Relaxed structures: P63/mmc WSe2(0001) on C2/c SrAl4O7(110)

9 cells of WSe2(0001) on 2 of SrAl4O7(110), with [1-100] along [001]; the film is strained by +4.8% and −4.1% in the plane and +0.4% along its normal. The learned potential PET-MAD placed the film on the substrate, for up to three pairs of terminations. DFT then relaxed up to 6 Å on each side of the interface, with the rest of the substrate held and the rest of the film rigid, and the same atoms of each slab alone.

The interface (48 Al, 84 O, 72 Se, 12 Sr and 36 W atoms), relaxed in r2SCAN+rVV10:
252
Lattice="5.5341 0 0 1.9317 15.4089 0 0 0 60.48" pbc="T T F"
O 3.015 6.036 7.07
O 6.748 13.74 7.07
Al 4.457 5.313 7.52
Al 2.655 13.017 7.52
O 2.41 1.975 7.587
O 6.143 9.679 7.587
O 5.724 6.394 7.722
O 3.923 14.099 7.722
Sr 0.454 0.814 7.837
Sr 4.187 8.518 7.837
Al 1.798 6.119 8.334
Al 5.531 13.824 8.334
O 4.504 3.835 8.395
O 2.703 11.539 8.395
Al 2.862 3.027 8.818
Al 6.595 10.732 8.818
O 1.733 4.457 9.081
O 5.466 12.161 9.081
O 2.425 7.379 9.349
O 6.157 15.083 9.349
Al 5.723 3.785 9.749
Al 3.922 11.49 9.749
O 0.525 2.111 10.017
O 4.258 9.815 10.017
O 3.307 2.392 10.401
O 1.506 10.097 10.401
Al 3.669 0.696 10.625
Al 1.868 8.4 10.625
O 5.18 4.804 11.014
O 3.379 12.509 11.014
O 2.085 0.021 11.176
O 5.818 7.725 11.176
Al 0.902 1.314 11.518
Al 4.635 9.019 11.518
O 4.847 0.597 11.986
Al 5.726 6.133 11.977
O 3.046 8.301 11.986
Al 3.925 13.837 11.977
Sr 3.315 3.866 12.454
Sr 1.514 11.571 12.454
O 1.763 5.87 12.691
O 5.496 13.574 12.691
O 1.448 2.233 12.866
O 5.181 9.938 12.866
Al 2.956 7.034 13.25
Al 6.689 14.738 13.25
O 4.53 6.279 13.259
O 2.729 13.984 13.259
Al 0.907 2.703 14.44
O 4.867 3.458 14.43
Al 4.64 10.408 14.44
O 3.066 11.162 14.43
O 2.415 7.504 14.824
O 6.148 15.208 14.824
O 2.1 3.868 14.998
O 5.833 11.572 14.998
Sr 6.082 5.871 15.235
Sr 4.281 13.575 15.235
O 0.814 1.434 15.7
Al 3.674 3.62 15.711
O 4.547 9.138 15.7
Al 1.873 11.325 15.711
Al 4.759 0.718 16.174
Al 2.958 8.423 16.174
O 3.581 2.023 16.517
O 1.78 9.727 16.517
O 4.215 4.965 16.654
O 2.414 12.669 16.654
Al 1.992 1.347 17.046
Al 5.725 9.051 17.046
O 6.082 7.37 17.314
O 4.281 15.075 17.314
O 3.315 7.637 17.685
O 7.048 15.342 17.685
Al 3.673 5.956 17.953
Al 1.872 13.66 17.953
O 1.449 2.338 18.345
O 5.182 10.043 18.345
O 2.083 5.28 18.482
O 5.816 12.985 18.482
Al 0.906 6.585 18.825
Al 4.639 14.289 18.825
Al 1.991 3.683 19.288
O 4.85 5.869 19.299
Al 5.723 11.387 19.288
O 3.049 13.574 19.299
Sr 5.116 1.432 19.764
Sr 3.315 9.136 19.764
O 3.564 3.435 20.001
O 1.763 11.14 20.001
O 1.448 7.504 20.175
O 5.181 15.208 20.175
O 0.797 3.845 20.569
Al 4.758 4.6 20.56
O 4.53 11.549 20.569
Al 2.956 12.304 20.56
Al 2.708 0.269 21.749
O 1.134 1.024 21.74
Al 6.441 7.973 21.749
O 4.867 8.728 21.74
O 4.216 5.07 22.133
O 2.415 12.774 22.133
O 3.901 1.433 22.308
O 2.1 9.138 22.308
Sr 2.349 3.437 22.545
Sr 6.082 11.141 22.545
Al 5.477 1.198 23.023
O 0.839 6.686 23.004
Al 3.67 8.87 23.033
O 4.572 14.393 22.974
Al 2.98 13.716 23.445
Al 4.78 5.972 23.483
O 7.336 15.001 23.798
O 3.6 7.274 23.858
O 0.495 2.526 23.987
O 4.19 10.197 24.021
Al 5.756 14.314 24.319
Al 1.996 6.578 24.382
O 6.041 12.624 24.595
O 2.409 4.905 24.662
O 3.297 12.919 24.94
O 5.196 5.201 24.986
Al 3.583 11.247 25.241
Al 5.539 3.526 25.304
O 1.438 7.617 25.638
O 5.219 15.341 25.58
O 1.994 10.601 25.831
O 3.984 2.843 25.919
Al 2.832 4.227 26.24
Al 6.409 11.999 26.19
Al 3.931 1.169 26.607
Al 1.851 8.986 26.61
O 1.221 3.415 26.651
O 4.726 11.299 26.659
Sr 4.92 6.77 26.954
Sr 3.391 14.236 27.03
O 5.531 0.91 27.261
O 3.385 8.789 27.403
O 6.971 13.01 27.426
O 3.342 5.21 27.519
Al 1.256 1.982 27.626
O 6.071 9.069 27.749
Al 4.615 9.913 27.706
O 2.72 1.177 27.854
Se 4.541 0.232 30.308
Se 4.356 3.662 30.311
Se 1.515 5.378 30.311
Se 4.21 7.046 30.342
Se 4.05 10.469 30.303
Se 6.7 12.201 30.267
Se 3.819 13.926 30.308
Se 1.627 1.992 30.358
Se 1.386 8.741 30.357
W 4.843 12.221 31.944
W 2.68 0.244 31.96
W 5.304 1.963 32.002
W 2.494 3.704 31.985
W 5.188 5.361 32
W 2.34 7.072 32.01
W 5.037 8.773 31.987
W 2.143 10.514 31.961
W 1.931 13.926 31.952
Se 4.538 0.202 33.635
Se 1.681 1.942 33.621
Se 4.031 10.5 33.602
Se 6.689 12.204 33.625
Se 3.817 13.911 33.599
Se 4.352 3.654 33.664
Se 1.518 5.359 33.671
Se 4.219 7.067 33.66
Se 1.364 8.794 33.656
Se 1.049 0.143 36.953
Se 3.724 1.855 36.953
Se 0.864 3.567 36.953
Se 3.538 5.279 36.953
Se 6.212 6.991 36.953
Se 3.352 8.703 36.953
Se 6.027 10.415 36.953
Se 3.167 12.127 36.953
Se 5.841 13.84 36.953
W 2.922 0.126 38.616
W 5.596 1.838 38.616
W 2.736 3.55 38.616
W 5.411 5.262 38.616
W 2.551 6.974 38.616
W 5.225 8.687 38.616
W 2.365 10.399 38.616
W 5.04 12.111 38.616
W 2.18 13.823 38.616
Se 1.05 0.141 40.279
Se 3.724 1.853 40.279
Se 0.865 3.565 40.279
Se 3.539 5.277 40.279
Se 6.213 6.989 40.279
Se 3.353 8.701 40.279
Se 6.027 10.414 40.279
Se 3.167 12.126 40.279
Se 5.842 13.838 40.279
Se 2.923 0.118 43.52
Se 5.598 1.83 43.52
Se 2.738 3.542 43.52
Se 5.412 5.254 43.52
Se 2.552 6.966 43.52
Se 5.226 8.678 43.52
Se 2.366 10.39 43.52
Se 5.041 12.102 43.52
Se 2.181 13.814 43.52
W 1.05 0.134 45.182
W 3.725 1.846 45.182
W 0.865 3.558 45.182
W 3.539 5.27 45.182
W 6.213 6.982 45.182
W 3.353 8.694 45.182
W 6.028 10.406 45.182
W 3.168 12.118 45.182
W 5.842 13.831 45.182
Se 2.921 0.119 46.845
Se 5.596 1.831 46.845
Se 2.736 3.543 46.845
Se 5.41 5.255 46.845
Se 2.55 6.967 46.845
Se 5.225 8.679 46.845
Se 2.365 10.392 46.845
Se 5.039 12.104 46.845
Se 2.179 13.816 46.845
Se 1.026 0.196 50.195
Se 3.7 1.908 50.195
Se 0.84 3.62 50.195
Se 3.514 5.333 50.195
Se 6.189 7.045 50.195
Se 3.329 8.757 50.195
Se 6.003 10.469 50.195
Se 3.143 12.181 50.195
Se 5.817 13.893 50.195
W 2.9 0.178 51.851
W 5.575 1.891 51.851
W 2.715 3.603 51.851
W 5.389 5.315 51.851
W 2.529 7.027 51.851
W 5.203 8.739 51.851
W 2.343 10.451 51.851
W 5.018 12.163 51.851
W 2.158 13.875 51.851
Se 1.027 0.192 53.511
Se 3.701 1.904 53.511
Se 0.841 3.616 53.511
Se 3.515 5.328 53.511
Se 6.189 7.04 53.511
Se 3.33 8.753 53.511
Se 6.004 10.465 53.511
Se 3.144 12.177 53.511
Se 5.818 13.889 53.511

The strained slab of P63/mmc WSe2(0001) alone (72 Se and 36 W atoms), relaxed in r2SCAN+rVV10:
108
Lattice="5.5341 0 0 1.9317 15.4089 0 0 0 38.4" pbc="T T F"
Se 4.576 0.253 7.615
Se 1.715 1.965 7.615
Se 4.39 3.677 7.615
Se 1.529 5.389 7.615
Se 4.204 7.101 7.615
Se 1.344 8.814 7.615
Se 4.018 10.525 7.615
Se 6.693 12.238 7.615
Se 3.832 13.95 7.615
W 2.704 0.269 9.273
W 5.378 1.981 9.274
W 2.518 3.693 9.273
W 5.192 5.405 9.274
W 2.332 7.117 9.274
W 5.006 8.829 9.274
W 2.147 10.541 9.274
W 4.821 12.254 9.273
W 1.961 13.966 9.274
Se 4.575 0.253 10.932
Se 1.716 1.965 10.932
Se 4.39 3.677 10.932
Se 1.53 5.389 10.932
Se 4.204 7.102 10.932
Se 1.344 8.813 10.932
Se 4.019 10.526 10.932
Se 6.692 12.238 10.932
Se 3.834 13.95 10.932
Se 0.969 0.206 14.187
Se 3.643 1.919 14.187
Se 0.783 3.631 14.187
Se 3.457 5.343 14.187
Se 6.131 7.055 14.187
Se 3.272 8.767 14.187
Se 5.946 10.479 14.187
Se 3.086 12.191 14.187
Se 5.76 13.903 14.187
W 2.841 0.19 15.85
W 5.516 1.902 15.85
W 2.656 3.614 15.85
W 5.33 5.326 15.85
W 2.47 7.038 15.85
W 5.144 8.75 15.85
W 2.284 10.462 15.85
W 4.959 12.175 15.85
W 2.099 13.887 15.85
Se 0.97 0.205 17.513
Se 3.644 1.917 17.513
Se 0.784 3.629 17.513
Se 3.458 5.341 17.513
Se 6.132 7.053 17.513
Se 3.272 8.765 17.513
Se 5.947 10.477 17.513
Se 3.087 12.189 17.513
Se 5.761 13.901 17.513
Se 2.843 0.181 20.753
Se 5.517 1.893 20.753
Se 2.657 3.606 20.753
Se 5.331 5.318 20.753
Se 2.471 7.03 20.753
Se 5.146 8.742 20.753
Se 2.286 10.454 20.753
Se 4.96 12.166 20.753
Se 2.1 13.878 20.753
W 0.97 0.198 22.415
W 3.644 1.91 22.415
W 0.784 3.622 22.415
W 3.458 5.334 22.415
W 6.133 7.046 22.415
W 3.273 8.758 22.415
W 5.947 10.47 22.415
W 3.087 12.182 22.415
W 5.761 13.894 22.415
Se 2.841 0.183 24.079
Se 5.515 1.895 24.079
Se 2.655 3.607 24.079
Se 5.329 5.319 24.079
Se 2.47 7.031 24.079
Se 5.144 8.743 24.079
Se 2.284 10.455 24.079
Se 4.958 12.167 24.079
Se 2.098 13.879 24.079
Se 0.945 0.26 27.428
Se 3.619 1.972 27.428
Se 0.76 3.684 27.428
Se 3.434 5.396 27.428
Se 6.108 7.108 27.428
Se 3.248 8.82 27.428
Se 5.922 10.533 27.428
Se 3.062 12.245 27.428
Se 5.737 13.957 27.428
W 2.82 0.242 29.084
W 5.494 1.954 29.084
W 2.634 3.666 29.084
W 5.308 5.378 29.084
W 2.448 7.091 29.084
W 5.123 8.803 29.084
W 2.263 10.515 29.084
W 4.937 12.227 29.084
W 2.077 13.939 29.084
Se 0.946 0.256 30.744
Se 3.62 1.968 30.744
Se 0.76 3.68 30.744
Se 3.434 5.392 30.744
Se 6.109 7.104 30.744
Se 3.249 8.816 30.744
Se 5.923 10.528 30.744
Se 3.063 12.241 30.744
Se 5.737 13.953 30.744
